Relaxed structures from a DFT study of one Al atom on free-standing monolayer 1H-MoS2 with two neighbouring S vacancies in the upper face

They can include metastable forms and reference structures, such as a clean host or a free molecule. Learned potentials proposed many of the starting structures, and made any amorphous part.

A slab (AlMo27S52, net moment 1 μB), relaxed in r2SCAN+rVV10:
80
Lattice="14.2758 8.2421 0 -14.2758 8.2421 0 0 0 17" pbc="T T F"
S -0.774 1.361 6.715
S -10.311 6.882 6.75
S 11.874 6.855 6.689
S -11.823 9.652 6.714
S 0.787 15.138 6.718
S -5.551 4.123 6.81
S -2.386 4.099 6.77
S 0.804 4.108 6.751
S 3.987 4.132 6.795
S -7.131 6.868 6.806
S -3.959 6.858 6.816
S -0.791 6.856 6.807
S 2.38 6.87 6.806
S 5.548 6.881 6.809
S 8.711 6.872 6.784
S -8.699 9.625 6.795
S -5.538 9.606 6.811
S -2.366 9.608 6.811
S 0.796 9.615 6.814
S 3.957 9.624 6.816
S 7.134 9.628 6.807
S 10.31 9.636 6.754
S -7.133 12.364 6.8
S -3.964 12.351 6.787
S -0.769 12.358 6.761
S 2.352 12.37 6.773
S 5.543 12.369 6.805
Mo 0.848 2.211 8.227
Mo 13.448 7.771 8.219
Mo -11.93 7.857 8.228
Mo -2.358 2.239 8.282
Mo -0.793 4.99 8.332
Mo 2.378 5.019 8.34
Mo 8.734 5.042 8.344
Mo -8.735 7.789 8.34
Mo 10.333 7.79 8.307
Mo -10.287 10.54 8.344
Mo -2.36 13.298 8.31
Mo 0.769 13.332 8.291
Mo 3.928 13.301 8.331
Mo -7.143 5.04 8.363
Mo -3.954 5.016 8.362
Mo 5.561 5.045 8.361
Mo -5.548 7.777 8.371
Mo -2.371 7.775 8.368
Mo 0.794 7.775 8.366
Mo 3.96 7.788 8.37
Mo 7.142 7.793 8.357
Mo -7.123 10.534 8.362
Mo -3.952 10.531 8.36
Mo -0.784 10.546 8.361
Mo 5.547 10.541 8.366
Mo 8.739 10.529 8.355
Mo 2.367 10.552 8.365
S 0.773 4.004 9.842
S -10.414 6.903 9.845
S 11.942 6.898 9.846
S -2.339 4.028 9.879
S -5.548 4.114 9.916
S 3.967 4.127 9.905
S 7.155 4.13 9.912
S -3.954 6.849 9.923
S -0.787 6.824 9.906
S 2.371 6.843 9.917
S -7.159 6.871 9.916
S 5.559 6.877 9.918
S 8.755 6.882 9.889
S -8.713 9.611 9.906
S -5.537 9.617 9.92
S -2.365 9.621 9.919
S 0.791 9.62 9.92
S 3.956 9.632 9.923
S 7.149 9.623 9.916
S 10.382 9.591 9.879
S -3.937 12.385 9.891
S -0.773 12.442 9.882
S 2.326 12.446 9.882
S 5.519 12.387 9.904
S -11.905 9.6 9.952
Al 0.384 0.252 10.311

A slab (AlMo27S52, net moment 1 μB), relaxed in r2SCAN+rVV10:
80
Lattice="14.2758 8.2421 0 -14.2758 8.2421 0 0 0 17" pbc="T T F"
Al 13.487 7.788 5.97
S -0.801 1.401 7.693
S 2.439 1.406 7.74
S 11.886 6.864 7.749
S 0.81 15.093 7.695
S -2.405 4.121 7.826
S 0.815 4.136 7.803
S -10.285 6.881 7.803
S 10.282 9.642 7.821
S -0.784 12.329 7.824
S 2.364 12.343 7.828
S -5.564 4.127 7.894
S 3.986 4.126 7.899
S 7.144 4.125 7.923
S -7.132 6.876 7.901
S -3.973 6.873 7.907
S -0.797 6.872 7.884
S 2.388 6.87 7.901
S 5.553 6.868 7.924
S 8.716 6.872 7.895
S -8.709 9.631 7.899
S -5.551 9.619 7.925
S -2.384 9.61 7.906
S 0.791 9.604 7.895
S 3.964 9.609 7.907
S 7.128 9.616 7.905
S -3.966 12.357 7.896
S 5.553 12.359 7.884
Mo 0.795 2.214 9.242
Mo -11.958 7.82 9.245
Mo 13.507 7.802 9.212
Mo -2.352 2.239 9.311
Mo 0.765 13.332 9.314
Mo 3.938 2.274 9.424
Mo -3.962 5.02 9.437
Mo -0.795 4.991 9.385
Mo 2.373 5.014 9.427
Mo -8.747 7.79 9.428
Mo 10.362 7.818 9.387
Mo -0.786 10.541 9.441
Mo 2.365 10.545 9.438
Mo 8.734 10.534 9.439
Mo -2.324 13.309 9.389
Mo 3.925 13.301 9.386
Mo -7.149 5.042 9.45
Mo 5.552 5.034 9.476
Mo 8.746 5.051 9.461
Mo -5.554 7.782 9.473
Mo -2.376 7.776 9.458
Mo 0.792 7.772 9.451
Mo 3.96 7.784 9.473
Mo 7.149 7.791 9.467
Mo -7.14 10.535 9.477
Mo -3.953 10.539 9.468
Mo 5.545 10.539 9.458
S 2.192 1.265 10.905
S -2.33 4.014 10.93
S 0.749 3.97 10.895
S -10.461 6.904 10.898
S 12.091 6.983 10.894
S 10.417 9.61 10.945
S -0.744 12.461 10.946
S 2.313 12.461 10.932
S -5.548 4.117 11
S 3.932 4.089 11.003
S 7.154 4.132 11.028
S -3.955 6.843 11.014
S -0.789 6.808 10.982
S 2.362 6.835 11.009
S -7.174 6.871 11.009
S 5.557 6.873 11.029
S 8.794 6.902 10.989
S -8.768 9.604 11.003
S -5.545 9.619 11.03
S -2.36 9.622 11.015
S 0.791 9.621 11.001
S 3.948 9.638 11.015
S 7.151 9.63 11.014
S -3.902 12.41 10.99
S 5.502 12.397 10.982

A slab (AlMo27S52, net moment 1 μB), relaxed in r2SCAN+rVV10:
80
Lattice="14.2758 8.2421 0 -14.2758 8.2421 0 0 0 17" pbc="T T F"
Al -0.849 14.136 5.941
S -0.832 1.391 7.712
S 0.8 15.074 7.697
S 2.383 1.39 7.795
S -2.414 4.136 7.83
S 0.807 4.129 7.822
S -10.288 6.884 7.822
S 11.939 6.913 7.817
S -0.812 12.315 7.804
S 2.417 12.307 7.791
S -5.56 4.125 7.909
S 3.973 4.102 7.938
S 5.562 6.849 7.95
S -7.139 6.883 7.92
S -3.986 6.878 7.918
S -0.802 6.881 7.884
S 2.395 6.851 7.915
S 8.732 6.878 7.926
S -8.738 9.634 7.937
S -5.566 9.629 7.948
S -2.402 9.604 7.907
S 0.798 9.586 7.886
S 3.984 9.585 7.91
S 7.143 9.604 7.923
S 10.294 9.641 7.855
S 5.574 12.349 7.889
S -3.971 12.374 7.911
S 7.137 4.124 7.958
Mo 13.617 7.861 9.245
Mo 0.701 2.248 9.294
Mo -2.328 2.299 9.33
Mo -11.993 7.769 9.282
Mo 0.829 13.271 9.267
Mo -0.801 5.01 9.393
Mo 10.369 7.828 9.427
Mo -0.786 10.522 9.432
Mo 2.38 10.53 9.427
Mo -2.321 13.318 9.398
Mo 3.942 13.286 9.384
Mo 3.903 2.257 9.467
Mo -7.145 5.041 9.463
Mo -3.963 5.029 9.452
Mo 2.362 5.005 9.456
Mo 5.545 5.023 9.51
Mo 8.748 5.056 9.491
Mo -8.755 7.787 9.453
Mo -5.561 7.788 9.49
Mo -2.384 7.78 9.463
Mo 0.793 7.769 9.45
Mo 3.965 7.771 9.486
Mo 7.156 7.785 9.492
Mo -7.153 10.535 9.508
Mo -3.954 10.548 9.48
Mo 5.554 10.529 9.466
Mo 8.739 10.538 9.459
S 2.102 1.227 10.922
S 0.719 4.001 10.934
S -10.463 6.878 10.915
S -0.712 12.445 10.918
S 2.334 12.437 10.926
S -2.14 15.246 10.889
S -5.547 4.122 11.018
S -2.326 4.053 10.957
S 3.915 4.078 11.038
S -0.792 6.825 10.988
S 2.358 6.838 11.022
S -7.175 6.868 11.028
S -3.958 6.853 11.027
S 8.802 6.905 11.022
S -8.786 9.595 11.036
S -5.544 9.625 11.048
S -2.355 9.626 11.018
S 0.795 9.62 10.994
S 3.95 9.631 11.018
S 7.155 9.629 11.031
S 10.429 9.639 10.961
S -3.888 12.417 11.006
S 5.509 12.388 10.989
S 7.153 4.13 11.059
S 5.557 6.869 11.054

A slab (AlMo27S52, net moment 1 μB), relaxed in r2SCAN+rVV10:
80
Lattice="14.2758 8.2421 0 -14.2758 8.2421 0 0 0 17" pbc="T T F"
Al -13.524 8.674 5.945
S -0.825 1.373 7.711
S 2.43 1.403 7.741
S 0.777 15.082 7.712
S 0.804 4.144 7.812
S -10.283 6.865 7.81
S 11.902 6.871 7.789
S -5.562 4.12 7.921
S -2.413 4.119 7.852
S 3.987 4.128 7.92
S 7.146 4.125 7.949
S -7.131 6.873 7.923
S -3.974 6.875 7.932
S -0.802 6.879 7.907
S 2.387 6.87 7.924
S 8.726 6.869 7.927
S -8.707 9.63 7.919
S -2.384 9.617 7.935
S 0.788 9.605 7.922
S 3.967 9.603 7.932
S 7.137 9.609 7.934
S 10.291 9.631 7.862
S -0.788 12.338 7.863
S 2.36 12.334 7.852
S 5.557 12.349 7.906
S -3.963 12.364 7.927
S 5.558 6.866 7.951
S -5.549 9.621 7.95
Mo 0.775 2.227 9.245
Mo -11.957 7.798 9.244
Mo 13.494 7.792 9.243
Mo -2.343 2.247 9.349
Mo 3.936 2.271 9.445
Mo -0.801 4.995 9.405
Mo 2.368 5.009 9.445
Mo -8.753 7.787 9.444
Mo 10.369 7.807 9.424
Mo -2.33 13.318 9.424
Mo 0.776 13.331 9.351
Mo 3.926 13.292 9.404
Mo -7.149 5.039 9.474
Mo -3.964 5.022 9.463
Mo 5.551 5.031 9.5
Mo 8.745 5.048 9.493
Mo -5.557 7.782 9.497
Mo -2.379 7.779 9.484
Mo 0.79 7.772 9.474
Mo 3.962 7.779 9.497
Mo 7.153 7.787 9.497
Mo -7.142 10.533 9.5
Mo -3.955 10.542 9.497
Mo -0.785 10.544 9.472
Mo 2.367 10.539 9.464
Mo 5.548 10.533 9.483
Mo 8.739 10.531 9.471
S 0.742 3.965 10.91
S -10.47 6.9 10.909
S 12.091 6.98 10.939
S -12.1 9.496 10.904
S -2.33 4.023 10.959
S -5.55 4.118 11.028
S 3.926 4.082 11.023
S -3.958 6.846 11.04
S -0.791 6.809 11.006
S 2.36 6.829 11.03
S -7.181 6.871 11.029
S 8.794 6.897 11.023
S -8.776 9.599 11.023
S -2.361 9.623 11.043
S 0.793 9.618 11.028
S 3.95 9.632 11.04
S 7.154 9.626 11.043
S 10.424 9.612 10.979
S -3.906 12.408 11.023
S 5.502 12.393 11.005
S -0.74 12.462 10.979
S 2.322 12.454 10.96
S 7.149 4.126 11.055
S 5.556 6.868 11.055
S -5.549 9.619 11.055

A slab (AlMo27S52, net moment 1 μB), relaxed in r2SCAN+rVV10:
80
Lattice="14.2758 8.2421 0 -14.2758 8.2421 0 0 0 17" pbc="T T F"
S -0.884 2.088 6.434
Al 13.72 8.335 6.918
S 2.414 1.414 7.142
S 0.934 14.937 7.05
S 0.859 4.266 7.215
S -2.487 4.264 7.256
S -10.249 6.85 7.271
S -0.808 6.95 7.346
S 10.288 9.618 7.31
S 2.393 12.269 7.329
S -5.587 4.127 7.393
S 4.002 4.134 7.383
S -7.136 6.873 7.41
S -4.008 6.91 7.412
S 2.414 6.897 7.398
S 8.761 6.868 7.445
S -8.718 9.631 7.394
S -2.412 9.615 7.431
S 0.801 9.6 7.41
S 3.992 9.586 7.427
S 7.14 9.597 7.426
S -0.826 12.266 7.359
S 5.554 12.339 7.395
S -3.97 12.351 7.448
S 7.155 4.13 7.456
S 5.579 6.861 7.45
S -5.573 9.626 7.453
S -2.257 15.118 7.459
Mo 0.664 2.309 8.532
Mo -2.285 2.358 8.639
Mo -11.972 7.806 8.65
Mo -0.804 5.057 8.8
Mo 0.753 13.237 8.814
Mo 3.886 2.264 8.872
Mo 2.377 5.027 8.896
Mo -3.989 5.052 8.926
Mo -8.763 7.786 8.918
Mo 0.795 7.771 8.948
Mo 10.391 7.827 8.94
Mo 8.756 10.535 8.931
Mo 3.918 13.284 8.881
Mo -7.16 5.038 8.96
Mo 5.549 5.025 8.994
Mo -5.578 7.786 8.994
Mo -2.393 7.782 8.963
Mo 3.979 7.773 8.994
Mo 7.171 7.782 8.999
Mo -7.168 10.533 8.998
Mo -3.977 10.526 9.009
Mo -0.792 10.502 8.97
Mo 2.389 10.505 8.956
Mo 5.559 10.527 8.98
Mo -2.345 13.242 8.981
Mo -5.525 13.287 9.013
Mo -0.486 15.596 9.109
S 2.003 1.274 10.252
S -2.3 4.029 10.346
S 0.695 3.951 10.285
S -10.512 6.924 10.353
S 10.54 9.694 10.374
S 2.316 12.428 10.441
S -5.545 4.112 10.502
S 3.894 4.054 10.482
S -3.969 6.843 10.527
S -0.792 6.799 10.462
S 2.359 6.813 10.508
S -7.205 6.869 10.519
S 8.813 6.916 10.536
S -8.84 9.599 10.488
S -2.374 9.595 10.545
S 0.806 9.587 10.521
S 3.971 9.618 10.543
S 7.188 9.632 10.529
S -0.732 12.386 10.5
S 5.493 12.397 10.492
S 7.132 4.121 10.559
S 5.566 6.858 10.554
S -5.585 9.609 10.561
S -3.934 12.363 10.56
S -2.243 15.133 10.566

A slab (AlMo27S52, net moment 1 μB), relaxed in r2SCAN+rVV10:
80
Lattice="14.2758 8.2421 0 -14.2758 8.2421 0 0 0 17" pbc="T T F"
S -0.841 1.771 6.628
S -2.594 14.942 6.832
S -2.461 4.262 7.043
S 10.201 9.67 7.026
S 2.367 1.373 7.133
S 0.819 4.184 7.102
S -10.206 6.791 7.092
S -5.592 4.144 7.173
S -7.115 6.872 7.213
S -3.99 6.924 7.201
S -0.797 6.933 7.181
S 2.384 6.857 7.248
S 8.644 6.856 7.161
S -8.752 9.634 7.242
S -5.587 9.628 7.247
S -2.391 9.633 7.226
S 0.806 9.612 7.246
S 7.087 9.591 7.207
S -4.025 12.312 7.187
S -0.759 12.328 7.183
S 2.385 12.33 7.214
S 5.553 12.324 7.224
S 3.955 4.076 7.256
S 7.095 4.113 7.254
S 5.517 6.835 7.263
S 3.952 9.585 7.259
S 0.703 15.151 7.459
Al 12.989 8.216 7.751
Mo -2.395 2.387 8.459
Mo 0.613 2.315 8.556
Mo -11.739 7.733 8.639
Mo 10.316 7.835 8.57
Mo -0.822 5.043 8.655
Mo -3.985 5.061 8.713
Mo 8.714 10.537 8.698
Mo -2.381 13.249 8.653
Mo -7.14 5.033 8.763
Mo 2.343 4.991 8.769
Mo 5.522 5.012 8.826
Mo 8.72 5.048 8.76
Mo -8.711 7.772 8.752
Mo -5.558 7.793 8.789
Mo -2.392 7.797 8.766
Mo 0.783 7.774 8.786
Mo 3.952 7.76 8.824
Mo 7.132 7.772 8.778
Mo -10.385 10.472 8.778
Mo -7.168 10.532 8.814
Mo -3.984 10.536 8.787
Mo -0.794 10.534 8.782
Mo 2.382 10.524 8.809
Mo 5.548 10.507 8.795
Mo 0.82 13.236 8.761
Mo 3.97 13.273 8.756
Mo 0.249 16.039 9.66
S -2.05 15.253 9.949
S 10.453 9.638 10.125
S -2.355 4.042 10.182
S 0.659 4.008 10.222
S 1.942 1.201 10.303
S 3.893 4.049 10.35
S -5.534 4.103 10.286
S -3.961 6.849 10.32
S -0.818 6.82 10.292
S -10.312 6.858 10.297
S -7.141 6.858 10.331
S 8.833 6.923 10.257
S -8.786 9.582 10.34
S -2.386 9.621 10.338
S 7.182 9.612 10.319
S -3.934 12.414 10.29
S -0.808 12.427 10.296
S 5.554 12.358 10.325
S 7.147 4.134 10.359
S 2.341 6.814 10.352
S 5.56 6.856 10.369
S -5.563 9.621 10.357
S 0.78 9.606 10.35
S 3.965 9.605 10.372
S 2.379 12.407 10.352
